Relaxed structures: amorphous SiO2/HfO2 with an oxide layer of 50% B and 50% W

Each slab has the added oxide between SiO2 below and HfO2 above. Learned potentials melted, quenched and relaxed it. DFT then relaxed only its middle, for up to 12 steps.

A slab (B4Hf24O114Si24W4), relaxed in r2SCAN:
170
Lattice="10.5 0 0 0 10.5 0 0 0 30" pbc="T T F"
O 4.412 6.795 5.466
O 7.144 5.593 5.568
O 6.762 8.245 5.606
O 9.366 8.758 5.615
O 7.743 0.365 5.8
O 1.712 7.989 5.797
O 9.973 4.476 6.049
O 1.966 5.513 6.002
Si 6.051 6.814 5.981
Si 2.872 6.86 6.187
Si 7.913 9.271 6.195
O 7.751 3.126 6.345
Si 8.308 4.665 6.371
Si 0.274 8.526 6.434
O 5.55 1.588 6.476
Si 7.18 1.645 6.675
Si 0.908 4.649 6.908
O 0.64 10.018 6.926
O 3.124 0.401 7.027
O 1.903 3.441 7.431
Si 4.538 0.977 7.594
O 5.881 6.712 7.593
O 10.245 7.582 7.634
O 8.402 5.485 7.769
O 3.268 7.054 7.765
O 7.734 9.245 7.844
Si 1.796 0.036 7.897
O 4.245 4.676 7.969
O 7.498 1.3 8.253
O 0.429 5.288 8.341
Si 3.195 3.532 8.443
Si 4.544 6.226 8.351
Si 9.655 6.299 8.419
O 5.365 10.351 8.444
O 4.045 2.17 8.552
O 1.057 1.199 8.791
Si 6.973 10.341 8.802
O 2.264 9.379 8.942
O 9.071 6.793 9.79
O 2.785 4.124 9.856
O 4.475 6.342 9.955
Si 2.778 9.228 10.447
O 7.162 10.25 10.399
Si 1.239 1.21 10.523
O 6.6 7.493 10.512
O 4.363 8.928 10.544
Si 5.04 7.506 10.902
O 2.449 0.211 11.023
Si 8.093 7.141 10.984
O 2.075 7.925 11.125
O 10.437 0.59 11.277
O 1.495 2.633 11.298
Si 2.59 3.855 11.407
O 8.615 8.505 11.667
O 0.071 6.383 11.826
Si 7.564 9.718 11.883
O 3.927 3.353 12.148
O 2.309 5.299 12.093
O 8.065 5.943 12.083
Si 1.601 6.755 12.128
O 4.736 7.248 12.479
O 8.365 0.286 12.767
Si 9.981 0.421 12.839
O 6.328 9.228 12.816
Si 9.473 5.884 12.905
B 4.888 3.332 13.082
O 5.593 2.209 13.306
O 9.848 4.387 13.325
O 1.656 7.398 13.636
Si 5.356 8.233 13.631
O 0.169 9.651 13.617
O 10.22 1.792 13.673
O 7.798 2.842 13.699
O 5.354 4.497 13.793
Si 9.335 3.08 14.106
O 9.44 6.989 14.067
B 6.625 2.402 14.217
O 4.29 9.026 14.502
O 6.131 7.154 14.635
W 0.362 8.121 14.793
O 3.308 3.28 14.979
W 5.82 5.459 15.297
O 6.356 2.336 15.534
O 9.47 3.361 15.685
O 9.242 8.911 15.674
O 6.696 10.222 15.767
O 0.468 6.414 15.872
B 4.039 9.262 15.855
O 1.267 1.84 15.963
O 1.345 8.746 16.097
O 4.051 0.057 16.32
O 4.43 5.446 16.272
W 2.473 3.05 16.439
O 7.136 4.927 16.38
O 3.777 8.231 16.694
W 7.994 9.512 16.789
Hf 5.62 1.147 16.931
O 1.581 4.598 16.924
O 8.752 0.759 17.026
B 1.008 5.896 16.96
Hf 9.997 2.177 17.114
O 7.242 7.908 17.211
O 3.674 2.218 17.583
O 1.079 6.567 18.171
Hf 2.518 8.204 18.219
O 6.26 2.776 18.298
O 6.339 10.31 18.293
O 1.132 2.285 18.436
Hf 7.509 4.4 18.485
O 8.886 9.204 18.542
O 9.22 3.25 18.648
O 1.19 9.849 18.585
O 6.332 6.043 18.742
Hf 2.568 0.836 18.987
O 8.958 5.862 19.003
Hf 7.805 7.536 19.146
O 3.684 9.601 19.121
O 3.574 6.975 19.346
O 4.161 1.226 20.127
Hf 0.178 6.345 20.113
Hf 10.28 9.648 20.096
Hf 5.455 10.007 20.081
O 9.466 0.936 20.201
Hf 0.043 2.585 20.171
Hf 5.448 2.756 20.192
O 4.155 4.261 20.158
Hf 4.958 6.019 20.179
O 6.871 4.29 20.524
O 1.309 7.998 20.517
O 6.354 8.097 20.495
O 1.494 1.077 20.647
O 0.876 4.501 20.56
O 9.267 7.873 20.56
O 6.601 1.032 20.709
O 0.177 2.743 22.25
O 5.423 2.744 22.274
O 0.175 6.242 22.25
O 5.422 6.244 22.273
O 0.175 9.742 22.25
O 5.421 9.743 22.274
O 2.704 2.736 22.459
O 7.949 2.745 22.458
O 2.703 6.238 22.457
O 7.949 6.243 22.459
O 2.704 9.739 22.46
O 7.947 9.744 22.46
Hf 1.59 0.988 22.738
Hf 1.59 4.487 22.735
Hf 1.589 7.989 22.735
Hf 6.834 0.994 22.755
Hf 6.834 4.493 22.756
Hf 6.834 7.992 22.756
Hf 9.427 2.743 23.838
Hf 9.427 6.241 23.838
Hf 9.426 9.742 23.838
Hf 4.17 2.737 23.857
Hf 4.169 6.237 23.855
Hf 4.17 9.737 23.857
O 0.217 0.992 24.206
O 5.465 0.991 24.23
O 0.22 4.489 24.206
O 5.465 4.491 24.232
O 0.219 7.993 24.205
O 5.465 7.989 24.23
O 3.021 0.987 24.278
O 8.278 0.995 24.273
O 3.022 4.488 24.273
O 8.28 4.494 24.274
O 3.022 7.987 24.274
O 8.28 7.992 24.272

A slab (B4Hf24O114Si24W4), relaxed in r2SCAN:
170
Lattice="10.5 0 0 0 10.5 0 0 0 30" pbc="T T F"
O 4.008 6.889 5.421
O 1.86 5.415 5.548
O 0.987 2.714 5.559
O 1.375 8.033 5.605
O 0.278 0.039 5.752
O 5.607 4.732 5.792
O 6.736 7.254 5.806
Si 2.464 6.873 6.018
O 9.162 8.438 5.959
O 5.872 1.86 6.142
Si 5.41 6.345 6.115
Si 0.933 4.253 6.181
O 9.908 4.815 6.286
Si 0.179 8.973 6.258
Si 1.073 1.298 6.411
O 6.916 9.828 6.405
O 2.594 0.757 6.632
Si 6.163 3.413 6.609
O 7.766 3.491 6.627
Si 7.649 8.38 6.597
Si 6.219 0.589 7.139
Si 8.824 4.387 7.427
O 2.664 7.051 7.638
O 1.383 4.031 7.71
O 5.21 6.527 7.714
O 4.829 0.07 7.835
O 0.527 1.597 7.941
O 0.377 8.959 7.857
Si 3.307 0.58 8.087
O 5.564 3.476 8.109
O 8.032 5.595 8.107
O 7.77 8.082 8.207
O 7.292 1.156 8.251
Si 3.836 6.4 8.565
O 3.392 2.081 8.71
Si 0.557 3.048 8.689
O 9.531 3.603 8.667
O 3.46 4.846 8.688
Si 4.21 3.451 8.973
O 2.446 10.055 9.049
Si 7.931 6.817 9.181
Si 1.073 9.239 9.272
Si 7.355 0.856 9.835
O 4.117 7.038 9.995
O 9.231 7.089 10.085
O 1.228 7.849 10.097
O 1.126 3.195 10.204
O 6.718 6.549 10.212
O 7.868 9.832 10.206
O 0.122 10.187 10.171
O 4.668 3.41 10.524
O 5.976 1.189 10.574
O 8.69 1.509 10.566
Si 9.222 10.474 10.887
Si 5.372 6.837 11.031
Si 0.072 7.099 10.979
O 0.376 5.551 11.248
Si 5.071 2.181 11.466
Si 1.105 4.146 11.54
O 5.385 8.189 11.907
O 3.76 1.451 11.993
O 2.59 4.564 12.02
O 5.015 5.616 12.065
O 10.427 7.917 12.379
O 9.399 10.074 12.429
O 0.363 3.334 12.712
O 3.41 9.73 12.707
B 3.152 0.541 12.797
O 5.929 2.652 12.786
Si 3.562 5.58 12.811
O 3.106 7.146 12.821
B 10.35 9.184 12.889
Si 4.194 8.372 13.009
O 8.575 2.243 13.325
O 2.205 1.034 13.645
O 6.519 0.149 13.668
O 0.727 9.668 13.817
B 1.014 0.508 14.031
W 6.974 1.739 14.037
Si 10.006 2.817 13.977
O 3.617 5.074 14.353
O 4.83 8.297 14.47
O 0.12 1.404 14.552
O 9.646 3.883 15.077
O 6.213 2.469 15.574
O 8.537 6.476 15.577
O 8.142 1.046 15.709
O 8.502 8.827 15.817
O 1.302 4.712 15.993
B 7.929 7.608 15.984
W 3.044 4.908 16.139
O 3.775 3.387 16.438
Hf 4.722 8.27 16.414
Hf 9.717 5.312 16.617
O 3.643 6.621 16.649
O 3.83 10.008 16.604
O 6.688 7.558 16.674
O 0.871 10.295 16.663
Hf 9.48 10.17 16.844
W 7.429 2.212 17.062
O 8.11 3.787 17.122
O 0.449 6.849 17.285
Hf 2.473 0.327 17.717
O 8.829 1.292 18.049
O 8.315 5.923 18.236
O 6.201 1.84 18.294
O 1.151 2.04 18.268
O 2.582 4.658 18.305
O 5.135 8.363 18.504
O 9.599 8.983 18.508
O 10.424 4.648 18.602
O 5.306 5.258 18.602
Hf 6.477 6.765 18.707
O 3.553 1.541 18.901
Hf 0.917 7.688 18.915
O 2.289 9.326 19.028
W 1.35 3.555 19.177
O 2.632 6.9 19.808
Hf 5.068 1.648 19.989
Hf 3.926 5.16 20.046
Hf 8.96 5.249 20.039
O 8.025 3.47 20.076
Hf 3.937 8.536 20.122
O 7.599 0.183 20.239
Hf 8.954 1.689 20.198
O 7.727 7.153 20.285
Hf 8.678 9.027 20.314
O 10.36 6.965 20.47
O 10.497 3.262 20.587
O 2.46 3.685 20.572
O 5.085 6.884 20.623
O 10.181 10.481 20.648
O 5.107 3.513 20.663
O 4.939 10.268 20.65
O 3.915 1.686 22.276
O 9.166 1.69 22.264
O 3.915 5.186 22.276
O 9.169 5.192 22.261
O 3.911 8.693 22.276
O 9.165 8.7 22.261
O 1.197 1.691 22.467
O 6.443 1.688 22.47
O 1.198 5.188 22.463
O 6.443 5.191 22.462
O 1.194 8.692 22.469
O 6.441 8.691 22.463
Hf 0.083 3.438 22.746
Hf 0.084 6.94 22.745
Hf 0.081 10.442 22.749
Hf 5.33 3.439 22.756
Hf 5.329 6.94 22.756
Hf 5.327 10.439 22.759
Hf 7.92 5.191 23.846
Hf 7.918 8.691 23.848
Hf 2.667 1.687 23.861
Hf 7.921 1.688 23.852
Hf 2.666 5.185 23.86
Hf 2.665 8.689 23.862
O 3.963 3.435 24.232
O 9.214 3.441 24.217
O 3.964 6.938 24.232
O 9.216 6.943 24.214
O 3.963 10.438 24.237
O 9.214 10.442 24.224
O 1.519 3.44 24.283
O 6.774 3.443 24.277
O 1.521 6.937 24.277
O 6.775 6.941 24.276
O 1.519 10.441 24.283
O 6.773 10.437 24.281

A slab (B4Hf24O114Si24W4), relaxed in r2SCAN:
170
Lattice="10.5 0 0 0 10.5 0 0 0 30" pbc="T T F"
O 7.545 0.778 5.33
O 10.329 0.141 5.446
O 1.851 8.677 5.558
O 4.796 1.503 5.673
O 2.276 0.732 5.824
O 6.737 3.185 5.842
O 2.401 5.958 5.775
Si 8.825 0.057 6.058
Si 6.364 1.635 6.087
O 4.416 7.71 6.059
O 8.548 8.969 6.053
Si 2.773 7.508 6.211
Si 1.202 10.078 6.151
O 2.776 3.269 6.333
O 6.147 5.694 6.253
Si 3.366 1.736 6.44
Si 2.027 4.667 6.743
O 0.393 4.509 6.79
Si 6.69 4.343 6.954
O 9.346 6.672 6.994
Si 5.548 6.995 7.015
Si 8.456 7.984 7.319
O 8.212 4.478 7.497
O 6.854 7.806 7.527
O 8.913 0.657 7.59
Si 9.656 5.201 7.605
O 6.475 1.238 7.669
O 0.888 9.844 7.741
O 2.497 7.604 7.81
O 3.584 1.217 7.956
O 5.593 3.934 8.096
O 2.55 5.073 8.231
O 4.798 6.534 8.375
O 9.142 8.653 8.623
Si 7.773 1.135 8.652
Si 3.217 6.475 8.721
Si 0.05 9.358 9.044
O 10.115 5.268 9.152
Si 3.753 1.2 9.545
O 7.318 10.254 9.48
Si 5.378 3.686 9.679
O 10.037 0.164 9.875
O 5.134 2.057 9.911
O 7.877 2.196 9.865
O 3.538 10.109 9.883
O 1.127 8.704 10.041
O 0.017 2.677 10.104
O 6.671 4.514 10.193
O 3.17 7.26 10.184
O 2.651 2.143 10.291
O 4.067 4.329 10.432
Si 10.479 4.274 10.408
Si 2.699 8.804 10.502
Si 10.35 1.298 10.955
O 1.48 4.498 11.009
Si 6.997 9.749 10.961
Si 2.805 3.541 11.136
O 5.882 8.532 11.111
O 9.24 4.586 11.4
Si 7.652 1.903 11.526
Si 7.622 4.67 11.489
O 6.689 0.632 11.795
O 8.097 8.816 11.817
O 1.04 0.815 11.908
O 9.134 1.496 12.001
O 7.306 6.163 11.974
O 2.725 9.243 12.081
Si 6.91 7.713 12.15
O 7.194 3.275 12.26
O 3.067 3.21 12.705
Si 1.948 10.43 12.871
O 4.365 6.394 13.317
O 2.914 0.985 13.625
O 1.998 7.053 13.655
O 6.332 7.709 13.652
B 3.085 2.352 13.788
B 3.279 6.714 14.034
O 1.05 9.569 13.976
B 5.533 6.676 14.083
O 3.29 2.846 15.045
W 1.813 8.311 15.134
O 5.754 6.026 15.215
O 8.247 4.683 15.415
O 3.389 7.103 15.382
O 2.864 9.573 15.815
O 0.781 7.739 16.412
O 5.52 8.562 16.5
O 1.272 3.28 16.76
W 2.962 3.196 16.913
O 3.75 4.844 16.949
Hf 4.981 6.576 16.958
O 6.673 0.481 17.102
W 8.221 4.677 17.113
O 8.954 8.207 17.132
O 3.724 1.506 17.389
O 7.8 2.955 17.489
O 9.74 5.641 17.484
Hf 7.213 9.163 17.501
Hf 4.073 9.764 17.459
O 6.884 5.865 17.591
O 3.569 7.734 17.944
W 10.197 7.412 18.277
Hf 7.111 1.516 18.836
O 2.638 10.149 18.796
O 1.137 6.367 18.923
O 6.189 8.074 18.92
O 2.813 3.354 18.954
O 0.459 8.839 19.034
O 8.111 10.181 19.071
O 5.145 10.443 19.165
O 4.929 5.691 19.303
O 8.308 4.719 19.445
Hf 3.027 6.547 19.527
Hf 3.621 1.399 19.606
O 5.491 2.547 19.565
O 8.93 7.375 19.686
Hf 6.998 6.299 19.814
O 8.48 2.419 20.004
B 8.993 3.671 20.078
O 1.503 1.398 20.247
Hf 1.581 9.861 20.541
O 10.249 3.94 20.624
O 3.251 8.069 20.66
Hf 1.638 3.325 20.811
Hf 4.841 4.053 20.759
Hf 5.178 9.081 20.776
Hf 8.382 9.201 20.82
O 3.022 5.126 21.104
O 6.806 7.785 21.237
O 3.48 10.48 21.246
O 3.51 2.597 21.296
O 6.498 5.07 21.295
O 10.173 10.07 21.253
O 6.742 10.382 21.262
O 1.485 3.935 22.91
O 4.986 3.935 22.907
O 8.489 3.937 22.905
O 1.478 9.186 22.902
O 4.987 9.185 22.902
O 8.497 9.187 22.902
O 1.485 1.214 23.096
O 4.987 1.21 23.098
O 8.488 1.213 23.093
O 1.484 6.461 23.098
O 4.985 6.46 23.099
O 8.486 6.463 23.094
Hf 3.233 0.099 23.385
Hf 6.739 0.098 23.384
Hf 10.236 0.094 23.387
Hf 3.233 5.346 23.392
Hf 6.736 5.347 23.389
Hf 10.234 5.344 23.39
Hf 1.485 2.679 24.492
Hf 4.987 2.682 24.489
Hf 8.488 2.68 24.487
Hf 1.483 7.933 24.486
Hf 4.986 7.932 24.486
Hf 8.488 7.932 24.485
O 3.236 1.533 24.913
O 6.737 1.533 24.912
O 10.236 1.529 24.915
O 3.236 3.975 24.865
O 6.738 3.974 24.86
O 10.232 3.972 24.863
O 3.234 6.786 24.914
O 6.736 6.785 24.912
O 10.233 6.781 24.914
O 3.232 9.226 24.854
O 6.739 9.225 24.854
O 10.237 9.224 24.865

A slab (B4Hf24O114Si24W4), relaxed in r2SCAN:
170
Lattice="10.5 0 0 0 10.5 0 0 0 30" pbc="T T F"
O 3.939 5.173 5.42
O 6.318 6.711 5.397
O 8.316 8.392 5.576
O 9.181 1.003 5.717
O 1.421 1.264 5.651
O 1.202 4.577 5.715
O 3.978 0.631 5.852
O 8.992 4.563 5.914
O 10.44 6.802 5.923
O 5.67 9.144 5.884
O 0.269 9.429 5.852
O 6.534 1.057 6.076
Si 5.37 5.598 6.089
Si 0.126 0.5 6.235
O 6.305 4.277 6.245
Si 6.825 8.054 6.158
Si 2.709 4.539 6.308
Si 9.786 8.22 6.282
Si 10.389 5.257 6.396
Si 5.329 0.082 6.526
Si 2.78 1.459 6.52
O 3.137 3.019 6.605
Si 7.97 1.132 6.799
Si 7.769 4.099 6.904
O 8.038 2.604 7.434
O 4.993 6.322 7.489
O 2.613 5.385 7.692
O 0.086 0.824 7.847
O 7.034 8.044 7.787
O 9.595 8.329 7.897
O 8.042 10.459 7.91
O 2.591 0.856 8.021
O 10.423 5.112 8.031
O 5.168 0.045 8.149
O 7.86 4.992 8.253
Si 3.793 6.082 8.533
Si 8.206 8.943 8.476
Si 1.27 0.757 8.948
Si 9.235 4.966 9.123
O 3.441 7.444 9.325
O 4.099 4.787 9.532
Si 5.095 0.532 9.711
O 1.296 9.896 9.773
O 1.104 2.042 9.876
O 4.464 2.062 9.971
O 9.326 3.634 10.037
O 8.317 8.94 10.082
O 9.266 6.206 10.161
O 6.554 0.725 10.408
O 4.426 9.71 10.449
Si 4.093 3.56 10.608
Si 3.77 8.223 10.734
O 6.883 5.973 11.162
Si 1.486 2.225 11.436
Si 1.366 9.75 11.393
O 2.726 3.256 11.453
Si 9.27 3.383 11.645
Si 8.434 6.138 11.562
O 4.608 7.109 11.573
O 2.448 8.569 11.627
Si 8.831 8.992 11.632
O 5.026 4.263 11.757
Si 7.182 0.977 11.877
O 8.151 2.256 11.921
O 10.385 9.361 11.858
O 1.798 0.716 11.983
Si 5.515 5.813 11.991
O 0.208 2.862 12.185
O 8.629 7.543 12.324
O 8.922 4.804 12.357
O 7.947 10.139 12.352
O 5.962 1.272 12.932
O 5.844 5.916 13.578
O 3.289 1.12 14.317
W 5.059 1.454 14.55
O 3.668 5.723 14.462
B 5.05 5.702 14.649
O 1.853 9.8 14.634
B 2.225 0.518 15.089
B 1.278 8.678 15.214
O 5.237 3.058 15.262
O 10.45 8.554 15.396
O 8.258 5.139 15.454
O 0.533 5.688 15.508
O 2.141 7.667 15.535
O 5.625 0.324 15.67
W 2.411 5.784 15.846
O 5.537 5.51 15.907
O 1.792 1.19 16.139
O 2.272 4.018 16.062
W 9.561 5.18 16.534
B 9.792 8.489 16.632
O 9.97 3.436 16.845
W 5.428 4.108 17.194
O 9.545 7.173 17.151
O 9.474 9.623 17.238
O 6.873 3.241 17.416
O 3.202 6.099 17.405
Hf 1.921 2.515 17.635
O 4.022 3.135 17.639
O 8.954 5.128 18.391
O 1.095 4.18 18.7
O 5.498 5.248 18.685
O 2.834 1.197 18.849
O 0.408 1.585 18.83
O 5.611 1.038 18.984
O 8.389 1.46 19
O 5.419 8.485 18.999
O 2.934 8.552 18.98
Hf 9.493 3.136 19.073
O 8.138 8.494 19.119
Hf 4.128 6.941 19.176
O 0.198 8.433 19.178
Hf 9.325 10.174 19.226
Hf 9.305 6.919 19.363
Hf 4.167 10.237 19.421
O 7.829 3.501 20.238
Hf 6.774 1.545 20.42
O 2.581 6.462 20.376
Hf 1.561 8.405 20.548
Hf 1.577 1.363 20.585
Hf 1.542 4.685 20.614
Hf 6.456 4.872 20.619
O 7.732 6.54 20.596
Hf 6.723 8.501 20.57
O 7.82 10.251 20.748
O 2.592 3.099 20.833
O 10.45 3.213 20.925
O 0.061 6.543 20.944
O 5.191 6.668 20.945
O 2.662 10.168 20.895
O 0.092 10.258 20.931
O 5.441 3.174 21.042
O 5.292 10.067 21.08
O 1.187 1.395 22.662
O 6.437 1.396 22.664
O 1.187 4.904 22.66
O 6.437 4.901 22.664
O 1.189 8.402 22.661
O 6.438 8.402 22.664
O 3.91 1.405 22.858
O 9.159 1.406 22.858
O 3.91 4.904 22.859
O 9.158 4.905 22.856
O 3.91 8.404 22.857
O 9.161 8.403 22.857
Hf 10.273 3.156 23.147
Hf 5.025 6.656 23.148
Hf 10.275 6.655 23.145
Hf 5.025 10.154 23.147
Hf 10.275 10.155 23.145
Hf 5.024 3.155 23.151
Hf 2.439 1.402 24.247
Hf 7.69 1.402 24.248
Hf 2.438 4.904 24.246
Hf 7.69 4.904 24.248
Hf 2.439 8.403 24.246
Hf 7.691 8.403 24.248
O 1.147 3.156 24.616
O 6.396 3.154 24.622
O 1.146 6.656 24.618
O 6.396 6.658 24.62
O 1.146 10.154 24.618
O 6.397 10.155 24.62
O 3.587 3.154 24.674
O 8.838 3.155 24.674
O 3.587 6.653 24.672
O 8.838 6.652 24.672
O 3.587 10.154 24.671
O 8.838 10.153 24.671

A slab (B4Hf24O114Si24W4), relaxed in r2SCAN:
170
Lattice="10.5 0 0 0 10.5 0 0 0 30" pbc="T T F"
O 1.486 5.811 5.311
O 1.448 0.438 5.604
O 2.027 2.975 5.567
O 0.643 8.482 5.667
O 9.312 0.175 5.985
O 3.98 1.221 5.982
Si 1.259 4.335 6.024
O 6.756 0.891 6.147
O 10.128 4.132 6.064
Si 1.515 7.2 6.22
O 5.111 9.277 6.228
Si 0.287 9.986 6.226
Si 2.407 1.551 6.3
O 3.102 7.544 6.434
Si 5.26 0.381 6.553
Si 8.188 0.898 6.96
Si 4.492 8.036 7.112
O 7.865 5.227 7.24
O 8.543 2.497 7.286
Si 9.067 4.085 7.319
O 5.612 6.841 7.307
O 1.867 4.511 7.527
O 0.76 6.857 7.626
O 0.387 9.993 7.85
O 2.063 1.444 7.931
Si 6.961 6.324 8.106
O 5.217 0.581 8.153
O 8.077 10.421 8.305
Si 0.943 5.465 8.447
O 7.754 7.709 8.539
O 10.018 4.666 8.57
O 4.125 8.691 8.568
Si 0.948 0.635 8.851
Si 7.728 9.175 9.29
Si 4.861 9.972 9.261
O 10.475 1.912 9.449
O 6.595 5.447 9.394
O 8.234 3.334 9.945
O 1.482 5.706 9.884
O 6.244 9.389 9.858
O 1.344 10.265 10.126
Si 9.813 3.186 10.176
O 2.979 2.935 10.275
O 4.048 0.056 10.486
Si 6.956 4.295 10.475
O 8.751 9.329 10.512
O 5.64 3.428 10.684
O 2.422 7.901 10.997
O 3.682 5.521 11.221
Si 2.251 6.305 11.192
Si 1.577 9.248 11.385
W 3.902 3.627 11.529
O 10.402 3.797 11.509
O 7.472 4.968 11.789
O 0.203 8.727 12.01
Si 9.087 8.783 12.009
Si 3.926 0.153 12.094
O 8.336 7.373 12.13
O 4.152 1.73 12.438
O 1.205 5.968 12.372
O 2.436 10.117 12.44
O 2.604 3.741 12.76
Si 0.215 4.786 12.901
Si 7.918 6.022 12.928
O 5.009 9.811 12.931
O 8.658 9.724 13.23
O 9.331 5.396 13.423
O 5.124 3.554 13.457
B 4.585 2.269 13.846
O 6.696 6.19 13.937
O 0.826 4.077 14.204
O 5.475 1.345 14.439
Si 2.471 3.94 14.515
Si 5.374 10.221 14.487
O 3.305 2.415 14.647
O 3.491 5.217 14.648
Si 8.38 9.487 14.834
Hf 5.441 5.008 15.002
O 6.768 9.598 14.983
O 7.361 3.881 15.131
O 8.895 8.04 15.373
O 4.2 9.641 15.446
O 9.176 0.089 15.672
O 2.171 3.773 16.229
O 4.904 3.466 16.337
O 4.915 7.119 16.402
O 9.248 5.36 16.452
O 9.6 2.591 16.556
W 8.347 3.838 16.605
O 1.653 1.123 16.694
B 5.577 2.329 16.684
W 3.018 2.289 16.85
O 4.69 1.293 16.915
O 1.156 6.414 17.009
Hf 9.76 7.292 16.98
O 6.879 2.29 17.073
O 6.463 5.463 17.106
Hf 10.199 0.652 17.248
Hf 4.332 8.958 17.266
B 5.657 6.54 17.361
O 0.179 9.086 17.549
O 6.072 9.489 18.029
O 3.165 2.745 18.53
O 8.14 3.953 18.539
O 3.522 5.201 18.539
O 8.547 7.104 18.548
O 8.623 0.737 18.59
W 1.795 5.834 18.606
O 3.042 7.769 18.626
O 3.239 10.256 18.572
O 5.648 6.987 18.675
O 0.901 4.425 18.969
O 0.606 0.582 19.215
Hf 7.229 2.154 19.169
Hf 1.471 9.162 19.227
B 5.92 9.831 19.322
Hf 6.883 5.434 19.375
O 0.666 7.121 19.511
O 5.793 3.551 19.594
O 5.82 0.708 19.668
Hf 3.933 4.035 20.267
O 5.303 9.09 20.301
Hf 3.891 0.398 20.409
Hf 4.22 7.284 20.364
Hf 9.294 7.557 20.416
Hf 9.464 0.321 20.45
O 5.326 5.663 20.728
O 0.12 9.147 20.725
O 8.144 9.229 20.743
O 2.747 5.78 20.784
O 8.096 5.921 20.844
O 8.205 1.987 20.857
O 3.168 2.192 20.907
O 2.816 9.203 20.896
O 4.063 0.447 22.529
O 9.31 0.457 22.517
O 4.067 3.95 22.526
O 9.312 3.954 22.52
O 4.067 7.442 22.532
O 9.315 7.451 22.521
O 1.536 0.442 22.713
O 6.783 0.457 22.72
O 1.537 3.942 22.714
O 6.785 3.959 22.725
O 1.541 7.441 22.72
O 6.785 7.454 22.724
Hf 2.653 2.194 23.006
Hf 7.898 2.207 23.005
Hf 2.655 5.69 23.009
Hf 7.9 5.706 23.009
Hf 2.653 9.193 23.011
Hf 7.898 9.206 23.004
Hf 0.063 0.445 24.101
Hf 5.314 0.452 24.114
Hf 0.064 3.942 24.104
Hf 5.314 3.952 24.116
Hf 0.065 7.443 24.105
Hf 5.316 7.45 24.118
O 1.212 2.191 24.527
O 4.02 2.202 24.483
O 6.463 2.203 24.536
O 9.271 2.202 24.477
O 1.21 5.69 24.528
O 4.017 5.694 24.491
O 6.462 5.706 24.542
O 9.269 5.7 24.483
O 1.208 9.192 24.528
O 4.017 9.199 24.49
O 6.46 9.204 24.533
O 9.267 9.206 24.475
